Relaxed crystal structures

Bi2NiO6 (P312), relaxed in r2SCAN+U:
{"group": "P312", "cell": {"a": 5.207, "c": 4.96}, "sites": [["Bi", "1a", 0, 0, 0], ["Ni", "1d", "1/3", "2/3", 0.5], ["Bi", "1f", "2/3", "1/3", 0.5], ["O", "6l", 0.3484, 0.9681, 0.2796]]}
